Relaxed structures from a DFT study of these cases:
- W on Ga's site with added H near the interface of amorphous Al2O3 on amorphous InGaZnO4
- W on Ga's site near the interface of amorphous Al2O3 on amorphous InGaZnO4

They can include metastable forms and reference structures, such as a clean host or a free molecule. Learned potentials proposed many of the starting structures, and made any amorphous part.

A periodic cell (Al52Ga19In20O158WZn20, charge +3), relaxed in HSE06:
270
Lattice="11 0 0 0 11 0 0 0 25.6374" pbc="T T T"
O 7.546 9.347 0.249
O 0.224 9.832 0.23
Zn 6.93 0.154 0.443
Ga 8.225 3.64 0.427
Zn 3.478 0.524 0.509
In 2.528 3.846 0.507
O 5.586 7.228 0.77
Ga 5.632 5.305 1.016
In 9.398 8.926 1.037
In 10.89 6.02 1.116
In 3.42 7.385 1.126
O 5.916 3.088 1.223
O 8.923 5.23 1.159
O 1.294 7.632 1.164
O 3.794 5.29 1.342
O 3.28 9.755 1.37
O 3.095 2.103 1.62
Zn 10.908 2.792 1.714
O 0.4 0.855 1.773
O 8.989 2.582 1.786
Zn 1.425 9.598 1.812
O 5.936 0.115 2.23
O 0.874 4.408 2.236
O 8.902 10.391 2.482
Ga 5.865 1.938 2.581
O 9.714 7.416 2.582
O 6.285 5.52 2.805
Zn 8.43 5.688 3.006
Ga 10.411 0.182 3.139
In 4.367 9.893 3.083
O 3.975 7.783 3.227
Ga 2.912 1.853 3.408
O 0.472 9.62 3.561
Zn 8.81 2.734 3.712
Zn 4.928 4.447 3.844
O 4.657 2.419 3.911
In 7.426 10.595 3.928
O 2.973 0.122 4.038
O 7.129 1.698 3.967
Ga 1.429 4.747 3.983
O 1.207 6.636 3.963
Ga 10.861 7.859 3.967
In 5.861 7.211 4.062
O 1.715 2.815 4.334
O 9.143 4.472 4.394
O 5.857 9.327 4.441
O 10.124 1.325 4.553
O 3.249 5.042 4.603
Zn 2.912 7.081 4.804
O 7.694 6.876 4.933
Zn 1.62 10.291 5.064
O 6.231 4.094 5.25
Ga 6.042 2.288 5.545
O 8.616 9.958 5.475
Zn 0.327 2.627 5.714
O 10.572 7.867 5.809
O 0.845 4.595 5.868
O 4.734 7.094 5.901
In 7.887 4.971 5.972
O 2.389 8.767 6.069
In 2.891 3.988 6.413
In 9.505 0.473 6.545
In 8.537 8.111 6.457
In 4.544 9.047 6.48
O 7.379 1.442 6.552
Zn 10.859 6.027 6.567
O 0.434 10.382 6.644
O 4.564 2.639 6.731
O 4.855 10.985 6.69
O 9.983 2.464 7.172
O 1.846 2.369 7.327
O 9.038 6.108 7.319
Zn 3.455 1.149 7.454
W 0.904 8.751 7.523
O 1.366 6.932 7.655
O 7.01 8.809 7.675
Zn 4.853 6.557 7.799
O 7.071 4.163 7.933
In 6.582 10.939 7.925
O 3.953 4.891 7.971
Ga 5.296 3.493 8.277
O 10.272 8.554 8.406
O 8.65 0.202 8.516
In 8.182 2.417 8.507
O 4.41 8.409 8.517
O 6.078 1.847 8.845
In 0.313 2.997 8.772
O 1.775 9.349 8.894
Zn 8.266 5.437 9.051
O 3.479 0.392 9.225
Zn 2.095 6.163 9.295
O 6.138 6.239 9.307
O 0.088 1.132 9.649
O 9.444 3.828 9.595
In 6.672 8.239 9.682
Ga 4.009 9.734 9.733
O 1.67 4.204 9.87
Zn 1.802 0.558 9.966
O 5.911 10.185 9.952
O 4.654 3.597 10.206
Ga 10.111 7.848 10.165
O 8.418 7.081 10.277
In 9.498 0.194 10.53
Ga 4.977 5.386 10.491
O 3.566 6.594 10.492
O 0.511 6.761 10.479
Zn 6.04 1.425 10.665
O 8.026 1.67 10.682
Ga 2.946 3.275 10.979
O 9.9 9.319 11.297
O 2.218 1.695 11.506
O 3.506 9.385 11.564
In 9.178 3.026 11.7
In 1.031 5.336 11.839
Ga 4.344 7.512 11.958
O 5.559 5.954 12.145
Zn 7.665 6.407 12.125
O 5.97 8.481 12.12
O 5.218 1.212 12.315
O 10.993 3.617 12.368
O 2.892 4.469 12.359
Zn 5.21 10.313 12.434
O 10.161 1.011 12.506
O 8.178 4.633 12.468
Ga 0.975 1.401 12.846
Ga 9.875 8.999 13.161
Ga 2.318 9.118 13.209
O 8.383 7.846 13.286
O 3.266 7.447 13.397
O 0.587 8.29 13.446
Zn 4.379 4.866 13.481
O 1.648 10.822 13.649
Ga 5.999 2 13.744
O 7.852 2.188 13.741
O 0.375 5.65 13.761
Ga 6.779 8.483 13.924
O 5.909 3.811 13.995
Al 7.751 4.087 14.096
O 6.34 10.246 14.14
Al 0.024 3.981 14.22
O 0.853 2.394 14.356
O 9.556 10.015 14.645
Al 0.593 7.047 14.742
In 9.34 1.104 14.803
O 9.388 3.773 14.918
O 7.469 5.639 15.033
O 3.128 9.29 14.996
O 5.711 7.641 15.249
O 4.138 5.739 15.285
Al 3.651 7.565 15.293
O 5.363 1.479 15.418
Al 1.955 10.528 15.443
O 2.008 6.791 15.687
O 3.09 3.423 15.758
Al 5.83 5.756 15.831
O 10.203 7.323 15.755
Al 6.22 10.967 15.75
O 0.706 4.264 16.002
Al 1.417 2.523 16.081
Al 2.468 5.066 16.066
Al 8.614 6.557 16.103
Al 9.832 9.073 16.224
O 7.862 0.36 16.258
O 2.278 1.009 16.252
O 8.121 8.323 16.285
O 0.56 9.728 16.25
Al 4.607 2.803 16.406
O 10.511 1.887 16.513
Al 9.736 3.549 16.727
O 5.737 4.163 16.752
O 5.53 9.771 16.815
Al 6.495 8.248 16.962
O 8.916 5.164 17.2
O 8.036 2.85 17.3
O 3.939 7.694 17.273
O 6.678 6.422 17.362
Al 7.246 4.38 17.645
O 2.797 10.233 17.727
Al 7.883 1.188 17.815
O 2.505 5.224 17.833
O 4.304 2.003 17.924
Al 4.204 9.323 17.876
Al 1.076 9.653 17.95
O 1.55 2.595 18.016
Al 2.669 1.084 18.116
Al 2.709 6.895 18.317
O 10.12 9.152 18.292
O 10.338 3.546 18.488
O 1.358 8.009 18.463
O 6.459 0.556 18.645
Al 10.884 1.792 18.604
Al 1.151 4.31 18.653
O 6.702 8.505 18.731
O 0.854 0.201 18.779
O 9.31 0.841 18.764
O 0.138 5.794 18.848
Al 9.463 5.11 19.15
Al 10.7 7.499 19.134
Al 7.194 6.805 19.178
O 8.95 6.904 19.242
O 7.459 4.816 19.341
Al 5.118 1.566 19.472
Al 9.463 10.29 19.575
O 4.535 9.36 19.66
Al 6.355 9.99 19.805
O 3.341 0.952 19.865
O 3.412 6.743 19.935
O 0.432 1.896 20.382
O 1.814 4.224 20.37
O 5.935 6.413 20.39
O 5.994 2.845 20.466
O 7.991 10.144 20.472
Al 0.947 0.181 20.658
Al 6.171 4.65 20.832
Al 4.808 7.776 20.76
O 2.097 9.78 20.843
O 5.561 0.396 20.878
O 9.779 4.805 20.87
O 0.097 7.615 20.871
Al 3.751 10.55 20.903
O 10.44 10.302 21
Al 2.892 5.471 21.056
Al 1.166 2.985 21.489
O 6.154 8.818 21.475
O 4.333 4.609 21.686
Al 10.937 5.987 21.652
Al 1.658 8.202 21.741
Al 6.597 1.7 21.837
O 3.563 8.122 22.05
O 1.684 6.253 22.093
Al 7.576 9.627 22.112
O 8.286 2.341 22.267
O 7.25 4.833 22.317
Al 9.021 4.171 22.378
O 0.934 0.467 22.463
O 2.588 2.513 22.544
O 0.059 3.671 22.658
O 3.815 10.954 22.716
Al 10.582 10.218 22.814
Al 4.093 3.372 22.938
O 6.952 0.09 22.995
O 9.782 5.977 23.018
O 9.027 9.057 22.973
O 5.589 2.433 23.13
Al 2.391 0.857 23.246
O 0.737 8.84 23.252
Al 6.605 5.683 23.73
Al 4.095 7.833 23.68
Al 5.301 10.777 23.666
O 5.066 6.42 23.755
Al 9.228 7.446 23.752
Al 8.719 1.743 23.883
O 9.974 0.501 24.176
O 7.567 7.097 24.259
O 5.295 9.092 24.25
O 9.231 3.533 24.356
Al 0.025 3.804 24.38
O 4.026 3.417 24.722
O 2.751 7.905 24.785
O 2.046 0.498 24.889
Al 5.691 2.601 25.022
Al 0.993 8.332 24.987
O 5.168 0.763 25.162
O 7.489 1.881 25.182
O 6.624 4.556 25.155
O 0.969 5.021 25.21
O 10.242 7.575 25.209
Al 6.464 8.14 25.198
O 0.504 2.494 25.448
Al 0.371 0.664 25.501

A periodic cell (Al52Ga19In20O158WZn20, charge +2, net moment 1 μB), relaxed in HSE06:
270
Lattice="11 0 0 0 11 0 0 0 25.6374" pbc="T T T"
O 7.555 9.357 0.233
O 0.232 9.837 0.222
Ga 8.224 3.648 0.424
Zn 6.938 0.163 0.457
Zn 3.482 0.526 0.516
In 2.524 3.853 0.506
O 5.587 7.222 0.746
Ga 5.63 5.3 1.015
In 9.403 8.932 1.041
O 8.918 5.241 1.149
In 10.889 6.026 1.119
In 3.423 7.393 1.126
O 5.912 3.089 1.212
O 1.295 7.637 1.15
O 3.791 5.298 1.323
O 3.282 9.755 1.365
O 3.093 2.111 1.612
Zn 10.91 2.794 1.72
O 0.397 0.857 1.767
O 8.99 2.589 1.773
Zn 1.427 9.599 1.817
O 5.925 0.122 2.218
O 0.879 4.415 2.218
O 8.895 10.41 2.463
Ga 5.852 1.944 2.579
O 9.72 7.421 2.574
O 6.281 5.515 2.795
Zn 8.426 5.698 3.007
Ga 10.408 0.182 3.14
In 4.361 9.899 3.091
O 3.974 7.784 3.217
Ga 2.898 1.861 3.403
O 0.468 9.621 3.559
Zn 8.805 2.732 3.707
O 4.643 2.424 3.907
Zn 4.925 4.456 3.856
O 1.208 6.639 3.942
In 7.426 10.602 3.929
O 2.953 0.127 4.022
O 7.121 1.705 3.955
Ga 1.418 4.749 3.978
Ga 10.859 7.86 3.973
In 5.867 7.215 4.058
O 1.68 2.817 4.303
O 9.151 4.47 4.379
O 5.857 9.331 4.441
O 10.115 1.327 4.548
O 3.238 5.039 4.601
Zn 2.911 7.082 4.799
O 7.711 6.866 4.909
Zn 1.618 10.295 5.072
O 6.233 4.091 5.244
Ga 6.029 2.286 5.545
O 8.639 9.95 5.453
Zn 0.316 2.63 5.71
O 10.577 7.861 5.814
O 0.838 4.599 5.861
O 4.736 7.085 5.892
In 7.896 4.963 5.965
O 2.384 8.76 6.066
In 2.879 4.004 6.426
In 8.53 8.109 6.444
In 9.499 0.467 6.546
O 7.368 1.432 6.542
In 4.547 9.043 6.483
Zn 10.854 6.022 6.586
O 4.551 2.652 6.734
O 0.437 10.382 6.653
O 4.832 10.993 6.681
O 9.971 2.464 7.171
O 1.83 2.369 7.316
O 9.03 6.114 7.322
Zn 3.431 1.148 7.441
W 0.906 8.747 7.527
O 6.988 8.82 7.647
O 1.368 6.928 7.658
Zn 4.872 6.549 7.785
O 7.062 4.162 7.928
In 6.561 10.948 7.92
O 3.935 4.901 7.993
Ga 5.289 3.494 8.28
O 10.275 8.556 8.411
O 8.637 0.203 8.52
In 8.176 2.419 8.502
O 4.41 8.404 8.523
O 6.073 1.849 8.845
In 0.304 3.004 8.77
O 1.78 9.342 8.9
Zn 8.253 5.441 9.047
O 3.465 0.397 9.226
Zn 2.111 6.146 9.285
O 6.142 6.238 9.307
O 9.433 3.835 9.599
O 0.069 1.152 9.687
In 6.675 8.25 9.659
Ga 3.992 9.734 9.731
O 1.674 4.196 9.887
Zn 1.785 0.564 9.961
O 5.891 10.191 9.972
O 4.658 3.591 10.22
Ga 10.117 7.843 10.168
O 8.42 7.083 10.283
In 9.475 0.186 10.536
Ga 4.981 5.385 10.489
O 3.562 6.582 10.51
O 0.521 6.759 10.481
Zn 6.03 1.433 10.667
O 8.015 1.672 10.699
Ga 2.951 3.262 10.99
O 9.913 9.316 11.308
O 2.218 1.682 11.518
O 3.494 9.379 11.573
In 9.179 3.044 11.68
In 1.042 5.328 11.832
Ga 4.341 7.512 11.96
O 5.563 5.953 12.148
Zn 7.667 6.408 12.11
O 5.96 8.483 12.148
O 5.211 1.217 12.325
O 10.99 3.615 12.373
O 2.891 4.448 12.379
Zn 5.228 10.317 12.41
O 10.149 1.009 12.546
O 8.18 4.636 12.482
Ga 0.969 1.399 12.849
Ga 9.877 8.988 13.164
Ga 2.325 9.12 13.205
O 8.383 7.834 13.301
O 3.27 7.444 13.409
Zn 4.385 4.87 13.475
O 0.595 8.289 13.455
O 1.643 10.821 13.658
Ga 5.994 2.002 13.751
O 7.843 2.192 13.767
O 0.398 5.644 13.764
Ga 6.774 8.482 13.921
O 5.905 3.813 14.014
Al 7.753 4.081 14.103
O 6.353 10.248 14.144
Al 0.03 3.979 14.217
O 0.866 2.4 14.36
Al 0.606 7.044 14.74
O 9.558 10.001 14.652
In 9.346 1.093 14.785
O 9.396 3.781 14.922
O 7.471 5.629 15.049
O 3.13 9.289 15.004
O 4.138 5.736 15.292
Al 3.654 7.563 15.293
O 5.717 7.637 15.26
O 5.364 1.474 15.429
Al 1.953 10.525 15.442
O 2.012 6.79 15.701
O 3.092 3.419 15.77
Al 5.83 5.749 15.836
O 10.214 7.316 15.754
Al 6.23 10.964 15.751
O 0.709 4.263 16.014
Al 1.419 2.52 16.084
Al 2.472 5.063 16.069
Al 8.627 6.55 16.096
Al 9.838 9.065 16.224
O 7.871 0.356 16.261
O 2.276 1.002 16.26
O 8.133 8.309 16.304
O 0.563 9.724 16.259
Al 4.61 2.799 16.411
O 10.515 1.885 16.515
Al 9.742 3.548 16.725
O 5.735 4.158 16.764
O 5.539 9.768 16.818
Al 6.499 8.24 16.963
O 8.921 5.166 17.207
O 8.04 2.853 17.302
O 3.943 7.693 17.277
O 6.669 6.413 17.375
Al 7.249 4.383 17.645
O 2.801 10.231 17.74
Al 7.888 1.189 17.812
O 2.51 5.223 17.837
O 4.303 1.999 17.929
Al 4.21 9.322 17.875
O 1.552 2.593 18.02
Al 1.08 9.65 17.956
Al 2.67 1.081 18.12
Al 2.713 6.895 18.315
O 10.125 9.149 18.301
O 10.341 3.545 18.49
O 1.361 8.006 18.468
O 6.465 0.556 18.645
Al 10.886 1.791 18.601
Al 1.15 4.31 18.648
O 6.706 8.503 18.733
O 0.854 0.2 18.78
O 9.312 0.842 18.767
O 0.138 5.793 18.847
Al 10.701 7.497 19.14
Al 9.463 5.108 19.151
Al 7.196 6.803 19.179
O 7.463 4.812 19.344
O 8.951 6.902 19.252
Al 5.121 1.562 19.473
Al 9.467 10.29 19.577
O 4.539 9.358 19.66
Al 6.359 9.987 19.804
O 3.341 0.95 19.87
O 3.415 6.742 19.934
O 0.432 1.896 20.382
O 1.813 4.225 20.366
O 5.937 6.41 20.389
O 5.999 2.84 20.462
O 7.994 10.145 20.472
Al 0.95 0.182 20.659
Al 6.173 4.646 20.83
Al 4.811 7.773 20.76
O 2.096 9.778 20.838
O 5.562 0.392 20.875
O 9.782 4.801 20.871
O 0.1 7.608 20.875
Al 3.752 10.545 20.904
O 10.443 10.304 21.003
Al 2.895 5.468 21.051
Al 1.17 2.985 21.486
O 6.16 8.814 21.47
O 4.334 4.599 21.671
Al 10.943 5.978 21.657
Al 1.661 8.201 21.742
Al 6.6 1.695 21.836
O 3.566 8.131 22.045
O 1.692 6.252 22.093
Al 7.578 9.626 22.112
O 8.288 2.338 22.262
O 7.251 4.831 22.313
Al 9.018 4.173 22.38
O 0.941 0.468 22.462
O 2.593 2.512 22.535
O 0.072 3.683 22.655
O 3.818 10.953 22.715
Al 10.585 10.221 22.817
Al 4.095 3.373 22.934
O 6.951 0.089 22.989
O 9.78 5.979 23.015
O 9.03 9.057 22.968
O 5.591 2.434 23.123
Al 2.397 0.86 23.247
O 0.74 8.842 23.249
Al 6.601 5.684 23.723
O 5.058 6.409 23.716
Al 4.098 7.83 23.675
Al 5.303 10.775 23.668
Al 9.227 7.448 23.752
Al 8.722 1.746 23.881
O 9.977 0.503 24.168
O 7.563 7.101 24.246
O 5.3 9.088 24.241
O 9.23 3.539 24.34
Al 0.025 3.81 24.378
O 4.024 3.417 24.713
O 2.754 7.907 24.776
O 2.05 0.508 24.889
Al 5.69 2.603 25.019
Al 0.996 8.334 24.988
O 6.622 4.556 25.143
O 5.168 0.765 25.155
O 7.49 1.884 25.174
O 0.966 5.029 25.201
O 10.242 7.581 25.203
Al 6.473 8.149 25.197
O 0.496 2.498 25.441
Al 0.376 0.668 25.504

A periodic cell (Al52Ga20In20O158Zn20), relaxed in r2SCAN:
270
Lattice="11 0 0 0 11 0 0 0 25.6374" pbc="T T T"
O 7.579 9.401 0.229
O 0.275 9.868 0.234
Ga 8.234 3.623 0.398
In 2.52 3.874 0.489
Zn 6.921 0.183 0.586
Zn 3.523 0.482 0.635
O 5.653 7.157 0.677
Ga 5.659 5.252 1.033
In 9.432 8.989 1.046
O 8.929 5.229 1.071
In 10.908 6.064 1.127
In 3.496 7.413 1.117
O 1.339 7.658 1.132
O 5.923 3.092 1.206
O 3.817 5.291 1.305
O 3.308 9.741 1.504
O 3.121 2.152 1.603
Zn 10.916 2.848 1.737
O 0.373 0.919 1.757
O 9.002 2.586 1.753
Zn 1.44 9.58 1.869
O 0.888 4.458 2.19
O 5.844 0.128 2.286
O 9.7 7.419 2.513
O 8.868 10.464 2.469
Ga 5.766 1.956 2.593
O 6.355 5.476 2.787
Zn 8.446 5.667 2.952
Ga 10.418 0.21 3.149
O 4.156 7.644 3.125
Ga 2.841 1.986 3.4
In 4.138 9.816 3.424
O 0.426 9.637 3.545
Zn 8.792 2.728 3.694
O 1.204 6.686 3.845
O 7.088 1.761 3.944
O 4.602 2.528 3.917
Zn 4.945 4.534 3.921
O 2.765 0.29 3.995
Ga 1.367 4.825 4.002
Ga 10.803 7.867 3.96
In 7.392 10.646 3.966
In 5.978 7.21 4.086
O 1.557 2.925 4.239
O 9.216 4.469 4.313
O 10.084 1.351 4.547
O 5.884 9.328 4.496
O 3.225 5.078 4.621
Zn 2.959 7.101 4.694
O 7.808 6.908 4.935
O 2.993 8.968 5.242
Zn 1.595 10.289 5.184
O 6.307 4.158 5.261
O 8.567 10.002 5.532
Ga 6.046 2.356 5.55
Zn 0.296 2.703 5.704
O 10.48 7.888 5.722
O 0.835 4.723 5.929
O 4.869 6.984 5.921
In 8.021 5.015 5.957
O 7.354 1.482 6.544
In 2.847 4.092 6.492
In 4.685 8.984 6.512
In 9.572 0.456 6.579
In 8.594 8.165 6.601
O 4.543 2.68 6.697
Zn 0.062 6.294 6.728
O 0.53 10.534 6.735
O 4.804 10.985 6.749
O 9.96 2.501 7.145
O 1.798 2.39 7.218
Zn 3.385 1.171 7.41
O 9.113 6.112 7.368
O 1.455 7.353 7.588
O 6.846 8.809 7.646
Zn 4.856 6.482 7.751
Ga 0.675 9.033 7.805
O 7.067 4.229 7.948
In 6.519 10.984 7.965
O 3.959 4.844 8.082
Ga 5.302 3.499 8.253
O 8.575 0.254 8.53
In 8.176 2.45 8.47
O 9.951 8.691 8.451
O 4.239 8.361 8.569
In 0.322 2.991 8.744
O 6.085 1.886 8.844
Zn 8.277 5.448 9.046
O 3.389 0.572 9.239
O 5.899 6.23 9.39
Zn 2.064 7.327 9.401
O 1.728 9.423 9.384
O 9.432 3.857 9.565
O 10.945 1.197 9.722
In 6.473 8.221 9.669
Ga 3.727 9.805 9.659
Zn 1.594 0.344 9.939
O 1.706 3.956 9.92
O 5.742 10.173 9.992
Ga 9.948 7.864 10.097
O 4.651 3.483 10.251
O 8.256 7.048 10.26
O 0.375 6.802 10.449
Ga 4.668 5.324 10.469
In 9.373 0.179 10.551
O 7.955 1.719 10.746
Zn 5.946 1.76 10.703
O 3.256 6.55 10.693
Ga 2.925 2.982 10.972
O 9.723 9.297 11.323
O 2.177 1.421 11.531
In 9.211 3.089 11.61
In 1.213 5.292 11.605
O 3.514 9.365 11.623
Zn 7.505 6.358 12.041
Ga 4.302 7.502 11.998
O 5.418 5.901 12.11
O 5.983 8.41 12.094
Zn 5.329 10.318 12.137
O 5.2 1.217 12.322
O 10.998 3.663 12.297
O 2.95 4.238 12.325
O 8.099 4.609 12.441
O 10.113 0.999 12.598
Ga 0.948 1.324 12.871
Ga 9.845 8.888 13.13
Ga 2.354 9.159 13.208
O 8.356 7.713 13.318
O 0.61 8.285 13.389
Zn 4.346 4.78 13.466
O 3.26 7.45 13.467
O 0.714 5.59 13.668
Ga 5.986 1.964 13.765
O 7.83 2.18 13.849
O 1.586 10.786 13.752
Ga 6.76 8.453 13.876
O 5.885 3.777 14.026
Al 0.09 4.003 14.105
Al 7.749 4.052 14.08
O 6.378 10.226 14.082
O 0.93 2.439 14.306
Al 0.706 7.008 14.629
O 9.543 9.917 14.616
In 9.352 1.025 14.746
O 9.449 3.89 14.846
O 7.44 5.576 15.052
O 3.151 9.289 15.052
O 4.125 5.712 15.284
Al 3.661 7.556 15.308
O 5.734 7.615 15.255
O 5.353 1.422 15.442
Al 1.946 10.479 15.509
O 10.259 7.248 15.599
O 2.012 6.808 15.748
Al 6.242 10.912 15.705
O 3.087 3.398 15.778
Al 5.81 5.715 15.842
O 0.7 4.255 16.03
Al 8.697 6.474 15.977
Al 1.411 2.505 16.052
Al 2.466 5.057 16.053
Al 9.861 8.979 16.138
O 7.884 0.287 16.25
O 2.255 0.985 16.279
O 8.197 8.206 16.331
O 0.535 9.68 16.31
O 10.52 1.878 16.439
Al 4.603 2.76 16.411
Al 9.788 3.567 16.657
O 5.724 4.117 16.773
O 5.568 9.731 16.808
Al 6.54 8.196 16.957
O 8.059 2.831 17.231
O 8.929 5.164 17.185
O 3.961 7.673 17.281
O 6.612 6.376 17.403
Al 7.266 4.359 17.613
O 2.78 10.189 17.741
Al 7.904 1.17 17.775
O 2.529 5.204 17.829
O 4.285 1.958 17.933
Al 4.217 9.309 17.851
O 1.54 2.572 18.029
Al 1.045 9.6 18.018
Al 2.647 1.05 18.129
Al 2.731 6.875 18.313
O 10.163 9.097 18.418
O 10.325 3.512 18.471
O 1.373 7.962 18.531
O 6.483 0.544 18.636
Al 10.889 1.787 18.633
Al 1.161 4.299 18.62
O 6.771 8.495 18.726
O 0.861 0.193 18.803
O 9.325 0.825 18.757
O 0.126 5.749 18.848
Al 9.463 5.052 19.191
Al 7.21 6.776 19.166
Al 10.705 7.441 19.232
O 7.475 4.748 19.331
O 8.954 6.842 19.331
Al 5.118 1.523 19.467
O 4.566 9.333 19.639
Al 9.482 10.282 19.605
Al 6.387 9.967 19.789
O 3.331 0.903 19.888
O 3.449 6.729 19.931
O 1.861 4.229 20.333
O 0.445 1.898 20.425
O 5.949 6.381 20.366
O 5.996 2.799 20.451
O 8.005 10.168 20.495
Al 0.978 0.174 20.688
Al 4.84 7.754 20.749
Al 6.157 4.613 20.792
O 2.087 9.741 20.837
O 5.566 0.35 20.869
O 9.78 4.695 20.914
Al 3.76 10.484 20.926
Al 2.944 5.457 21.046
O 0.124 7.47 20.963
O 10.46 10.309 21.035
Al 1.279 2.982 21.47
O 6.2 8.773 21.458
O 4.369 4.555 21.632
Al 6.598 1.648 21.819
Al 0.046 5.777 21.787
Al 1.673 8.154 21.763
O 3.608 8.182 22.024
O 1.807 6.245 22.147
Al 7.596 9.601 22.122
O 8.274 2.309 22.234
O 7.199 4.823 22.3
Al 8.896 4.173 22.382
O 0.987 0.451 22.497
O 2.677 2.447 22.494
O 0.381 3.917 22.639
O 3.852 10.911 22.742
Al 10.612 10.21 22.845
Al 4.134 3.353 22.922
O 6.971 0.071 22.998
O 9.055 9.043 22.973
O 5.612 2.391 23.123
O 9.767 5.92 23.055
Al 2.45 0.836 23.287
O 0.772 8.836 23.263
O 5.023 6.377 23.629
Al 6.576 5.694 23.72
Al 9.251 7.427 23.749
Al 4.128 7.839 23.656
Al 5.333 10.77 23.715
Al 8.723 1.708 23.858
O 10.001 0.497 24.168
O 9.285 3.507 24.215
O 7.566 7.105 24.214
O 5.345 9.072 24.245
Al 0.065 3.879 24.343
O 4.041 3.421 24.694
O 2.804 7.963 24.774
O 2.111 0.529 24.944
Al 5.7 2.6 25.023
Al 1.034 8.351 25.006
O 6.637 4.526 25.102
O 5.185 0.761 25.197
O 7.516 1.888 25.172
O 0.983 5.103 25.186
O 10.258 7.612 25.198
Al 6.53 8.166 25.212
O 0.525 2.547 25.404
Al 0.417 0.707 25.528
